Relaxed structures: C2/m NbAs2(20-1) on P-4m2 HgCdTe2(001) [zincblende (100)]

4 cells of NbAs2(20-1) on 4 of HgCdTe2(001), with [010] along [110]; the film is strained by −4.3% and −5.0% in the plane and +2.5% along its normal. The learned potential PET-MAD placed the film on the substrate, for up to three pairs of terminations. DFT then relaxed up to 6 Å on each side of the interface, with the rest of the substrate held and the rest of the film rigid, and the same atoms of each slab alone.

The interface (48 As, 16 Cd, 16 Hg, 24 Nb and 32 Te atoms), relaxed in r2SCAN+rVV10:
136
Lattice="4.6089 4.6089 0 -9.2178 9.2178 0 0 0 51.84" pbc="T T F"
Hg 0.001 0.001 6.567
Hg -4.608 4.61 6.567
Te -0.002 2.632 6.685
Te 0.002 6.585 6.675
Te -4.611 7.241 6.685
Te -4.607 11.194 6.675
Cd -2.3 6.905 8.376
Cd 2.303 6.905 8.378
Cd -6.909 11.514 8.376
Cd -2.306 11.514 8.378
Te -2.317 4.601 10.01
Te 2.315 4.601 10.011
Te -6.926 9.21 10.01
Te -2.294 9.21 10.011
Hg 0 0 11.658
Hg -4.609 4.609 11.658
Hg 0 4.609 11.658
Hg -4.609 9.218 11.658
Te 0 2.304 13.303
Te -4.609 6.913 13.303
Te 0 6.913 13.303
Te -4.609 11.522 13.303
Cd -2.305 2.304 14.935
Cd 2.304 2.304 14.935
Cd -6.913 6.913 14.935
Cd -2.304 6.913 14.935
Te -2.304 4.609 16.567
Te 2.304 4.609 16.567
Te -6.913 9.218 16.567
Te -2.304 9.218 16.567
Hg 0 0 18.213
Hg -4.609 4.609 18.213
Hg 0 4.609 18.213
Hg -4.609 9.218 18.213
Te 0 2.304 19.858
Te -4.609 6.913 19.858
Te 0 6.913 19.858
Te -4.609 11.522 19.858
Cd -2.305 2.304 21.49
Cd 2.304 2.304 21.49
Cd -6.913 6.913 21.49
Cd -2.304 6.913 21.49
Te -2.304 4.609 23.122
Te 2.304 4.609 23.122
Te -6.913 9.218 23.122
Te -2.304 9.218 23.122
Hg 0 0 24.768
Hg -4.609 4.609 24.768
Hg 0 4.609 24.768
Hg -4.609 9.218 24.768
Te -0.002 2.307 26.4
Te -4.586 6.928 26.403
Te -0.04 6.887 26.391
Te -4.552 11.505 26.404
Cd 2.272 6.856 28.001
Cd -6.878 11.477 27.989
Cd -2.307 6.842 28.082
Cd -6.864 6.943 28.066
Te -2.722 4.525 29.671
Te 2.572 4.564 29.664
Te -7.102 9.233 29.717
Te -1.807 9.194 29.703
Hg -0.065 4.422 30.086
Hg -4.452 9.167 30.175
As -3.59 6.639 32.778
As -0.142 0.848 32.863
As 2.182 3.146 32.911
As -0.844 3.925 32.923
As 1.407 6.248 32.906
As -6.64 7.35 32.883
As -1.263 8.935 32.882
As -4.367 9.696 32.932
Nb -3.413 4.165 33.7
Nb -1.127 6.467 33.721
Nb -6.885 9.903 33.736
Nb -4.574 12.224 33.746
Nb -1.46 2.199 34.872
Nb 0.848 4.512 34.886
Nb -4.923 7.948 34.865
Nb -2.611 10.252 34.865
As 1.024 2.023 35.504
As 3.325 4.33 35.514
As -4.727 5.471 35.494
As -2.446 7.764 35.502
As -1.684 4.727 35.694
As 0.614 7.046 35.691
As -7.446 8.169 35.704
As -5.149 10.482 35.712
As -1.616 2.348 37.619
As 0.688 4.653 37.621
As -5.075 8.109 37.616
As -2.768 10.411 37.617
As 1.432 1.6 37.832
As 3.736 3.904 37.832
As -4.33 5.056 37.832
As -2.025 7.361 37.832
Nb -1.822 4.855 38.461
Nb 0.482 7.159 38.461
Nb -7.583 8.312 38.461
Nb -5.279 10.616 38.461
Nb 0.081 2.957 39.625
Nb 2.385 5.262 39.625
Nb -5.68 6.414 39.625
Nb -3.376 8.718 39.625
As 0.284 0.449 40.253
As 2.588 2.754 40.253
As -3.173 6.21 40.253
As -0.868 8.515 40.253
As -2.424 3.159 40.474
As -0.119 5.463 40.474
As -5.88 8.92 40.474
As -3.576 11.225 40.474
As -0.063 3.102 42.369
As 2.241 5.407 42.369
As -5.824 6.559 42.369
As -3.52 8.863 42.369
As -2.762 5.803 42.535
As -0.458 8.107 42.535
As -8.523 9.259 42.535
As -6.219 11.564 42.535
Nb -2.589 3.327 43.23
Nb -0.285 5.631 43.23
Nb -6.046 9.088 43.23
Nb -3.742 11.393 43.23
Nb -0.599 1.334 44.337
Nb 1.705 3.639 44.337
Nb -4.056 7.095 44.337
Nb -1.752 9.4 44.337
As -0.822 3.864 45.197
As 1.483 6.169 45.197
As -6.583 7.321 45.197
As -4.279 9.626 45.197
As -3.907 4.645 45.317
As -1.602 6.95 45.317
As -7.363 10.406 45.317
As -5.059 12.711 45.317

The strained slab of C2/m NbAs2(20-1) alone (48 As and 24 Nb atoms), relaxed in r2SCAN+rVV10:
72
Lattice="4.6089 4.6089 0 -9.2178 9.2178 0 0 0 25.92" pbc="T T F"
As -0.128 0.795 6.868
As 2.177 3.099 6.868
As -0.852 3.825 6.898
As 1.452 6.129 6.898
As -3.58 6.552 6.872
As -6.62 7.288 6.897
As -1.276 8.856 6.872
As -4.315 9.592 6.897
Nb -3.416 4.082 7.758
Nb -1.111 6.387 7.758
Nb -6.877 9.848 7.758
Nb -4.572 12.152 7.758
Nb -1.452 2.12 8.905
Nb 0.852 4.425 8.905
Nb -4.913 7.885 8.903
Nb -2.609 10.19 8.903
As 1.029 1.944 9.543
As 3.333 4.248 9.543
As -4.734 5.402 9.539
As -2.43 7.707 9.539
As -1.68 4.652 9.728
As 0.625 6.956 9.728
As -7.444 8.111 9.729
As -5.139 10.416 9.729
As -5.066 8.038 11.65
As -2.761 10.343 11.65
As -1.609 2.277 11.651
As 0.695 4.582 11.651
As 1.441 1.529 11.865
As 3.745 3.833 11.865
As -4.32 4.985 11.865
As -2.016 7.29 11.865
Nb -1.813 4.784 12.494
Nb 0.492 7.088 12.494
Nb -7.574 8.241 12.494
Nb -5.27 10.545 12.494
Nb 0.09 2.886 13.658
Nb 2.394 5.191 13.658
Nb -5.671 6.343 13.658
Nb -3.367 8.647 13.658
As 0.293 0.378 14.287
As 2.597 2.683 14.287
As -3.164 6.139 14.287
As -0.859 8.444 14.287
As -2.415 3.088 14.507
As -0.11 5.392 14.507
As -5.871 8.849 14.507
As -3.567 11.153 14.507
As -0.054 3.031 16.403
As 2.25 5.336 16.403
As -5.815 6.488 16.403
As -3.511 8.792 16.403
As -2.753 5.732 16.569
As -0.449 8.036 16.569
As -8.514 9.188 16.569
As -6.21 11.493 16.569
Nb -2.58 3.256 17.263
Nb -0.276 5.56 17.263
Nb -6.037 9.017 17.263
Nb -3.732 11.321 17.263
Nb -0.59 1.263 18.37
Nb 1.714 3.567 18.37
Nb -4.047 7.024 18.37
Nb -1.743 9.329 18.37
As -0.813 3.793 19.23
As 1.492 6.098 19.23
As -6.574 7.25 19.23
As -4.269 9.555 19.23
As -3.897 4.574 19.351
As -1.593 6.879 19.351
As -7.354 10.335 19.351
As -5.05 12.64 19.351
